Relaxed structures: amorphous As33Sb32Te35

A learned potential made each cell by melting and quenching, and DFT then relaxed it at 0 K.

A cell of the glass, with its volume free (As32Sb32Te35), relaxed in r2SCAN+rVV10:
99
Lattice="14.6754 0 0 0 14.6754 0 0 0 14.6754" pbc="T T T"
Te 14.569 9.485 0.167
Te 9.538 1.038 0.517
Te 10.524 9.108 0.617
Sb 12.364 13.591 0.779
Te 6.107 13.91 0.868
As 13.076 6.037 1.23
Te 7.009 6.701 1.317
Sb 10.639 4.966 1.351
Te 4.34 9.36 1.437
As 0.658 1.302 1.866
Sb 2.735 11.855 1.986
As 12.873 1.224 2.083
Te 4.521 1.36 2.05
As 3.678 5.177 2.178
Sb 2.16 7.357 2.414
As 12.217 8.168 2.398
Te 9.815 12.649 2.411
Sb 8.444 8.832 2.54
As 0.564 10.325 2.53
Sb 8.272 2.423 2.688
As 13.381 11.96 2.808
As 1.34 14.103 3.332
As 10.217 7.093 3.516
Sb 6.923 13.114 3.518
Te 0.385 3.37 3.6
As 2.986 3.376 3.719
Sb 5.741 6.09 3.741
Te 10.611 3.521 3.804
As 4.167 8.343 3.926
Sb 11.221 10.791 4.065
As 12.28 0.277 4.262
As 5.079 0.343 4.393
As 8.394 0.544 4.526
Te 3.771 11.777 4.672
As 14.096 13.359 4.668
Te 0.552 6.552 4.92
As 6.561 1.953 5.524
Sb 2.771 14.335 5.614
As 10.226 7.74 5.929
Sb 12.896 2.193 6.069
As 7.977 6.623 6.065
As 2.425 7.747 6.337
Sb 2.95 3.175 6.426
Sb 1.153 10.166 6.372
Te 10.89 12.386 6.366
Te 6.005 9.413 6.451
Te 13.25 9.037 6.558
As 11.288 5.621 6.773
Te 7.255 12.791 6.862
As 9.047 4.587 7.135
Sb 0.598 4.593 7.267
Te 5.038 4.718 7.466
Te 10.494 1.506 7.566
Te 14.554 0.735 7.88
Sb 6.988 0.752 7.908
Sb 13.112 11.583 7.901
As 7.028 7.682 8.133
Sb 4.982 11.616 8.061
As 1.449 6.824 8.44
As 9.141 8.809 8.676
Te 4.413 0.016 8.865
As 11.99 6.452 8.984
Sb 12.077 14.414 9.13
Sb 2.029 10.275 9.179
As 8.379 5.142 9.422
Sb 3.53 5.692 9.68
Te 1.843 3.398 9.857
Te 9.116 12.914 9.943
Te 12.363 4.114 10.102
Sb 12.152 9.944 10.134
Te 1.532 12.895 10.095
As 9.894 6.945 10.159
As 6.046 10.72 10.387
Sb 9.696 3.085 10.592
Sb 4.736 2.11 10.882
Sb 0.115 8.924 10.874
Sb 8.572 9.943 11.057
Sb 4.511 8.687 11.312
Te 12.022 0.88 11.73
Te 7.226 0.972 11.812
Sb 14.597 5.534 12.026
Sb 0.637 1.017 12.244
Te 7.028 7.7 12.183
As 5.401 12.247 12.252
Sb 1.12 11.184 12.61
Te 12.02 11.371 12.585
Sb 9.942 13.327 12.564
Te 5.389 4.754 12.71
As 9.369 4.36 12.94
Te 3.439 0.803 13.01
As 3.807 10.507 13.179
Te 2.186 6.687 13.5
Te 12.407 6.733 13.459
Te 7.507 11.575 13.733
Te 14.553 3.316 13.842
Sb 7.284 2.92 13.853
As 11.051 2.982 14.197
Sb 3.062 4.087 14.232
Te 0.512 13.816 14.427

A cell of the glass, with its volume free (As34Sb32Te35), relaxed in r2SCAN+rVV10:
101
Lattice="14.8218 0 0 0 14.8218 0 0 0 14.8218" pbc="T T T"
Sb 8.831 1.038 0.542
Sb 5.068 14.133 0.61
Te 12.136 7.842 0.828
Sb 3.615 8.226 1.05
As 7.425 6.128 1.135
Te 1.329 3.74 1.173
Sb 0.814 11.128 1.17
Te 12.413 3.338 1.513
Sb 4.153 3.811 1.458
Te 1.708 14.243 1.654
As 9.885 3.702 1.856
Te 0.934 8.281 1.957
Te 9.492 11.206 2.191
As 6.395 0.878 2.343
As 9.096 7.51 2.304
Sb 12.503 14.436 2.289
Sb 12.358 11.506 2.426
As 9.126 13.71 2.845
Te 5.941 11.695 2.938
As 4.309 1.829 3.332
As 10.06 5.554 3.529
Te 3.72 5.946 3.552
As 14.81 14.286 3.642
Sb 12.953 5.591 3.657
Sb 3.175 11.624 3.802
Te 7.189 8.237 3.94
As 6.929 13.903 4.008
As 14.302 1.78 4.543
As 1.758 2.749 4.516
As 1.341 5.203 4.48
Sb 7.665 4.781 4.664
Te 13.043 8.38 4.723
Sb 10.96 14.29 4.773
Te 8.875 2.224 5.056
Sb 8.956 10.284 5.113
Te 11.917 11.707 5.276
Te 3.329 14.055 5.306
Sb 5.101 3.168 5.599
Sb 10.525 7.908 5.876
As 2.529 9.964 5.861
Te 13.132 4.725 6.371
Sb 0.497 11.695 6.503
Sb 4.346 7.497 6.691
As 2.114 5.884 6.75
Te 14.048 0.598 6.892
Sb 6.877 1.261 6.903
Sb 2.76 2.062 6.908
As 8.142 6.011 7.03
Sb 11.762 2.289 7.397
Te 7.133 9.694 7.507
As 3.8 11.163 7.647
Sb 6.837 12.6 7.569
As 2.429 13.193 7.605
As 0.816 7.703 7.905
As 1.653 4.044 8.283
As 9.551 4.421 8.275
Te 5.815 5.609 8.282
Te 11.393 8.958 8.295
Sb 9.594 12.48 8.364
As 3.006 7.947 9.042
As 10.498 0.064 9.149
Te 0.15 10.716 9.108
Sb 7.482 2.863 9.224
Te 4.603 1.58 9.742
Sb 8.862 8.824 9.652
As 2.721 10.349 9.699
Sb 12.729 2.979 10.041
Te 5.567 13.012 10.021
Sb 3.531 4.116 10.216
Te 0.495 6.423 10.163
Sb 1.239 0.618 10.265
Sb 12.487 6.391 10.293
As 12.246 13.676 10.465
As 8.832 1.024 10.707
Te 9.269 5.533 10.65
As 9.325 11.23 10.712
Te 5.625 8.905 10.883
As 13.547 0.774 11.301
Te 1.256 3.12 11.721
Sb 10.381 2.96 11.814
As 12.28 8.69 11.759
Sb 6.902 11.29 11.902
Te 2.097 13.741 12.285
Sb 5.836 6.563 12.477
As 10.719 13.409 12.459
As 14.555 8.589 12.667
Te 12.903 5.125 12.901
Sb 14.461 11.189 13.336
As 10.975 7.21 13.351
Te 3.299 6.325 13.727
Te 8.819 9.213 13.658
Te 11.373 0.766 13.794
Te 7.462 3.085 13.809
Te 4.209 1.707 14.023
Te 11.724 11.471 14.005
Te 7.508 13.729 14.025
Sb 1.389 1.308 14.199
As 14.317 6.902 14.52
As 6.688 8.038 14.538
Te 3.187 10.748 14.475
As 9.142 4.962 14.63

A cell of the glass, with its volume free (As32Sb32Te35), relaxed in r2SCAN+rVV10:
99
Lattice="14.5175 0 0 0 14.5175 0 0 0 14.5175" pbc="T T T"
As 1.264 13.673 0.128
Sb 9.617 8.552 0.223
Sb 9.998 3.285 0.498
Te 5.005 13.559 0.452
Te 0.272 10.025 0.621
As 2.503 11.599 0.833
As 12.232 13.532 0.852
As 3.091 2.211 1.185
As 7.684 9.988 1.423
Te 14.128 3.282 1.645
Sb 5.729 1.732 1.661
Sb 3.462 4.879 1.69
Te 8.25 5.338 1.726
Te 3.613 8.321 1.865
Sb 12.204 5.844 1.957
As 14.312 14.086 2.085
Sb 8.276 12.471 2.296
As 11.488 11.704 2.352
As 0.1 6.991 2.484
Te 9.827 1.369 2.608
Te 11.183 8.578 2.558
As 5.635 12.631 2.845
Sb 6.504 8.17 3.18
Sb 14.177 11.54 3.184
As 2.364 11.944 3.296
Te 5.408 4.037 3.724
Te 1.147 4.961 3.816
As 5.545 0.315 3.965
Sb 12.142 2.287 4.097
Sb 2.873 0.378 4.278
Sb 2.888 9.498 4.292
Sb 9.016 4.726 4.381
As 11.685 4.939 4.449
Te 14.096 8.616 4.455
Sb 11.194 13.247 4.56
Sb 5.662 10.282 4.999
Te 8.82 11.499 5.108
Te 8.455 7.326 5.276
Te 3.365 3.028 5.49
As 8.203 1.076 5.67
Te 13.548 12.475 5.84
As 2.708 7.158 6.302
As 5.136 6.75 6.357
Te 0.016 2.674 6.535
Te 11.183 8.47 6.54
Sb 14.147 5.513 6.595
Te 10.667 1.46 6.686
Te 3.143 13.412 6.669
Sb 7.285 13.305 6.846
As 6.784 2.741 6.944
As 6.126 8.814 7.221
As 2.304 9.204 7.701
As 9.533 10.174 7.66
Sb 9.082 3.986 7.763
As 10.795 12.241 7.954
As 1.868 5.686 8.165
Sb 3.511 1.18 8.377
Te 13.203 8.907 8.464
Sb 4.981 5.541 8.706
As 4.493 9.804 8.74
As 6.191 1.247 8.835
Te 12.31 5.19 8.844
As 8.817 13.191 9.033
Sb 13.361 2.539 9.155
Te 1.501 11.929 9.201
Te 7.73 6.109 9.32
Te 14.176 14.078 9.32
As 1.607 7.747 9.632
Te 9.435 2.341 10.012
Sb 7.801 10.774 10.029
Sb 12.103 11.736 10.215
As 1.126 3.252 10.354
Sb 11.237 7.855 10.385
As 5.387 2.869 10.536
Sb 4.258 7.804 10.574
Te 3.436 14.033 10.843
As 10.16 10.21 11.215
Sb 0.585 10.128 11.253
Sb 7.774 3.941 11.625
Sb 14.311 5.488 11.555
Te 11.245 14.048 11.649
Sb 0.96 1.036 11.877
As 12.202 3.822 11.936
Te 7.08 12.54 12.189
As 5.008 1.17 12.329
Sb 3.498 4.959 12.331
Te 7.018 8.33 12.259
Te 3.081 9.992 12.449
Te 12.913 8.026 12.643
Te 10.345 5.467 12.797
As 3.062 2.396 13.248
Te 8.177 1.714 13.534
As 10.816 10.661 13.526
Sb 13.756 12.162 13.575
Sb 9.565 13.076 13.713
Sb 5.924 10.334 13.812
Te 12.837 2.107 13.865
Te 1.398 6.003 13.899
Te 5.544 5.323 14.188

A cell of the glass, with its volume free (As34Sb32Te35), relaxed in r2SCAN+rVV10:
101
Lattice="14.7273 0 0 0 14.7273 0 0 0 14.7273" pbc="T T T"
Sb 0.844 8.267 0.036
Sb 6.631 9.27 0.418
As 4.998 12.762 0.398
Sb 4.418 5.757 0.537
Sb 0.136 5.515 0.916
As 6.752 14.436 0.898
Te 0.181 1.515 0.955
Sb 10.763 4.87 1.17
Sb 12.479 8.802 1.285
As 8.428 12.68 1.351
Te 7.14 6.781 1.583
As 11.23 0.874 1.729
Te 4.231 2.642 1.653
Te 1.028 12.001 1.914
Sb 2.554 0.305 2.191
As 13.412 14.508 2.317
Te 8.012 2.548 2.538
Sb 10.241 10.034 2.789
Sb 3.196 10.308 2.807
Te 6.941 10.914 2.778
As 11.743 3.001 2.884
Te 12.383 6.451 2.924
Te 2.309 6.131 2.962
As 1.195 8.481 3.26
Sb 9.478 14.233 3.335
Te 5.462 14.154 3.726
Sb 14.549 3.184 3.937
Te 11.567 12.308 3.876
Sb 5.624 2.267 4.073
Te 6.012 7.906 4.431
As 13.492 0.827 4.596
Sb 9.807 2.742 4.74
Te 10.347 8.779 5.243
Te 2.355 2.367 5.262
Te 9.422 5.443 5.275
Te 5.006 5.468 5.303
Te 0.173 11.932 5.323
As 0.95 0.114 5.612
As 1.508 8.554 5.694
Sb 2.98 11.072 5.727
As 13.969 9.519 5.966
As 8.113 11.65 5.966
Te 4.357 13.614 6.275
As 5.193 9.294 6.591
Sb 10.679 11.423 6.61
Te 13.352 3.579 6.659
As 1.506 6.38 6.847
Sb 7.22 5.24 7.125
Sb 7.801 14.097 7.065
As 7.486 2.53 7.199
Sb 13.576 6.363 7.266
Te 10.65 14.547 7.281
As 7.242 10.152 7.723
As 14.554 0.409 7.844
As 5.201 1.813 7.961
Sb 1.115 2.729 8.325
As 4.821 7.651 8.425
As 14.025 9.549 8.5
Te 9.772 7.483 8.681
As 1.73 9.879 8.706
Te 4.514 4.231 8.827
Sb 5.334 11.76 8.816
As 13.291 11.913 8.793
As 2.354 7.473 8.907
As 1.568 13.859 9.077
Sb 10.974 5.056 9.521
Te 8.567 2.593 9.632
As 7.377 13.342 9.604
As 13.407 6.164 9.922
Te 11 11.278 9.94
Sb 10.279 14.138 10.122
Sb 6.187 0.928 10.396
Te 5.119 9.311 10.492
Te 12.499 1.105 10.641
As 0.187 12.476 10.617
Sb 14.548 3.87 10.667
Sb 7.767 6.641 10.728
Te 2.046 1.036 10.793
Sb 1.893 10.49 11.315
Te 4.121 13.537 11.385
Sb 4.173 3.687 11.581
Sb 1.973 5.618 11.631
Sb 8.843 9.192 11.615
As 9.963 5.564 11.955
As 11.075 7.766 12.211
Sb 14.303 8.86 12.205
Te 5.92 11.815 12.827
Te 6.215 5.043 13.058
Sb 14.349 13.447 13.143
As 7.803 0.143 13.278
Te 9.016 2.521 13.308
Te 10.065 13.531 13.331
Sb 11.646 1.36 13.404
Te 12.847 11.07 13.447
Te 12.627 4.534 13.73
Te 3.492 7.958 13.692
Te 2.031 4.045 14.033
As 1.895 12.35 14.124
As 9.069 9.828 14.221
As 3.299 14.39 14.364
As 10.392 7.796 14.597

A cell of the glass, with its volume free (As32Sb32Te35), relaxed in r2SCAN+rVV10:
99
Lattice="14.6438 0 0 0 14.6438 0 0 0 14.6438" pbc="T T T"
Te 8.673 1.885 0.157
As 1.323 12.073 0.312
Sb 8.083 5.892 0.443
Sb 10.511 14.309 0.528
Sb -0.001 14.444 0.504
Sb 7.512 8.698 0.665
As 4.436 3.379 0.783
Te 8.425 12.464 0.797
Te 11.073 6.636 0.955
Sb 10.327 9.414 1.197
Sb 4.076 7.802 1.318
Te 12.125 2.904 1.378
Te 4.86 11.595 1.376
Sb 14.355 4.717 1.566
Sb 3.774 14.043 2.408
Sb 1.552 10.226 2.514
As 2.348 6.195 2.559
Te 6.238 0.744 2.723
Te 13.413 10.468 2.719
Te 1.01 2.524 2.919
Sb 6.232 8.182 3.235
Sb 3.535 3.861 3.284
As 13.716 6.432 3.577
As 6.169 5.529 3.768
Sb 11.121 5.848 3.781
Te 10.607 12.304 3.919
Te 8.984 2.641 4.062
Te 6.811 11.469 4.199
Sb 11.809 0.246 4.264
Te 9.913 8.392 4.385
Te 2.327 7.808 4.608
Te 2.458 11.969 4.626
Te 14.355 13.783 4.641
As 7.049 1.157 5.148
As 8.179 4.907 5.128
Sb 0.344 5.061 5.516
Sb 8.595 13.438 5.601
Sb 13.845 8.831 5.683
Sb 4.68 10.632 5.804
As 4.824 5.669 5.886
Te 13.009 3.08 6.204
Te 3.811 0.133 6.358
Sb 0.68 1.301 6.46
As 6.471 3.915 6.649
Te 10.843 0.232 6.923
Sb 11.14 9.011 6.893
As 11.77 6.394 7.026
As 5.56 7.582 7.314
As 14.156 6.732 7.403
As 7.941 7.051 7.448
Sb 13.096 12.395 7.356
Te 0.585 10.455 7.531
Te 8.347 11.397 7.58
Sb 5.155 12.722 7.822
As 9.614 3.938 8.22
Sb 4.619 2.008 8.422
Te 2.133 3.423 8.456
As 7.438 4.971 8.664
Te 14.539 14.426 8.739
Te 7.75 0.799 8.883
As 2.737 7.994 8.915
Sb 11.058 5.782 9.516
Te 8.42 8.633 9.514
Te 2.881 12.11 9.488
Sb 13.147 3.792 9.597
Sb 4.735 6.261 9.558
Sb 9.546 12.978 9.698
As 11.586 1.587 9.935
Te 12.011 11.362 9.929
As 9.289 2.535 10.185
As 3.916 9.747 10.251
Te 0.875 6.807 10.395
As 13.688 8.883 10.376
Sb 4.337 0.468 10.872
Sb 1.708 1.746 11.036
Te 7.508 11.71 11.293
Sb 6.483 7.785 11.436
As 0.512 10.656 11.375
Te 5.415 3.028 11.68
As 2.941 3.964 11.973
As 12 1.403 12.334
Te 8.432 5.816 12.283
As 2.568 9.688 12.336
Te 13.77 4.31 12.388
As 8.112 0.702 12.51
Sb 12.44 7.676 12.52
As 10.361 14.208 12.496
Te 13.691 13.546 12.622
As 2.056 7.34 12.754
Te 10.776 9.894 13.036
As 6.996 13.264 13.335
Sb 11.109 3.678 13.474
As 14.107 11.077 13.592
Sb 3.657 12.467 13.57
As 1.965 1.112 13.814
As 2.234 3.497 14.33
Te 5.131 5.709 14.345
As 4.158 0.269 14.443
Te 0.078 7.993 14.356

A cell of the glass, with its volume free (As34Sb32Te35), relaxed in r2SCAN+rVV10:
101
Lattice="14.7894 0 0 0 14.7894 0 0 0 14.7894" pbc="T T T"
Te 12.464 6.306 0.006
As 4.336 6.538 0.106
Te 10.088 8.889 0.146
As 14.254 12.186 0.061
As 0.552 0.898 0.266
Sb 10.159 4.226 0.328
As 14.577 4.683 0.393
Te 7.42 9.647 0.531
As 2.233 12.007 0.632
Te 11.761 12.784 0.612
Sb 13.181 2.373 0.856
Te 4.866 11.404 0.965
Sb 5.528 2.834 1.203
Sb 8.337 6.095 1.562
Te 2.798 3.964 1.719
Sb 8.72 14.502 1.652
As 2.619 14.013 2.073
As 5.19 7.397 2.246
As 0.186 14.279 2.288
As 6.132 14.435 2.403
Sb 12.604 7.537 2.679
Sb 3.714 9.517 2.774
Te 14.605 10.49 2.973
Sb 11.851 11.324 3.07
Te 7.037 4.296 3.335
Sb 2.985 1.945 3.726
Te 14.571 5.666 3.735
Te 10.313 6.214 3.754
As 6.418 12.469 3.896
As 9.088 1.022 4.023
Te 0.21 1.549 3.97
As 8.836 12.015 4.017
Sb 3.805 5.876 4.12
As 3.118 12.595 4.064
As 7.688 8.661 4.232
As 6.6 1.167 4.341
Te 12.164 13.709 4.6
As 1.513 7.379 4.809
As 5.413 9.357 4.964
Sb 0.721 12.074 5.135
As 9.665 13.846 5.46
As 8.676 10.317 5.823
As 7.37 6.794 5.879
As 6.267 14.003 5.86
As 3.78 14.185 5.884
Te 3.108 3.428 6.044
Sb 12.54 5.553 6.038
Te 12.039 2.33 6.087
Sb 9.432 3.285 6.176
As 4.95 7.269 6.245
Te 12.539 8.469 6.371
Te 2.326 10.131 6.422
As 6.422 10.935 6.75
As 1.545 6.865 7.295
Te 5.931 4.424 7.529
Sb 1.034 1.623 7.803
Te 14.699 4.883 7.8
Sb 3.624 12.319 7.876
Te 8.337 1.322 8.047
Te 10.226 5.377 8.071
As 8.026 7.861 8.052
Sb 14.64 8.823 8.195
As 5.987 9.181 8.487
Sb 5.062 2.088 8.923
Te 1.396 13.719 8.86
As 11.898 14.612 9.112
Sb 12.171 3.465 9.231
Te 11.141 11.052 9.159
Sb 7.949 12.824 9.226
Sb 7.356 5.741 9.626
Te 2.499 3.098 9.781
Te 13.959 1.15 10.125
Sb 10.16 1.602 10.166
Te 5.383 13.615 10.203
Te 2.555 9.642 10.331
Te 4.745 6.444 10.715
Te 13.431 7.584 10.654
Te 7.2 10.317 10.66
Sb 9.852 9.118 10.787
As 11.538 12.941 10.965
As 6.515 2.825 11.071
Sb 0.533 11.389 11.2
As 9.21 13.722 11.445
Sb 1.198 6.761 11.64
Sb 12.168 4.611 11.959
Sb 6.376 0.485 12.434
Sb 4.457 3.895 12.412
Te 9.35 5.085 12.565
Te 0.515 4.149 12.719
Sb 2.28 13.081 12.876
Sb 3.577 9.845 12.98
As 10.52 10.629 13.002
Te 11.979 1.972 13.125
Sb 5.853 8.018 13.083
Sb 13.98 9.934 13.29
As 14.595 14.117 13.284
Te 8.3 12.045 13.385
Te 3.976 1.127 13.744
Sb 1.397 8.24 14.175
As 6.11 4.881 14.385
Te 8.229 1.905 14.724
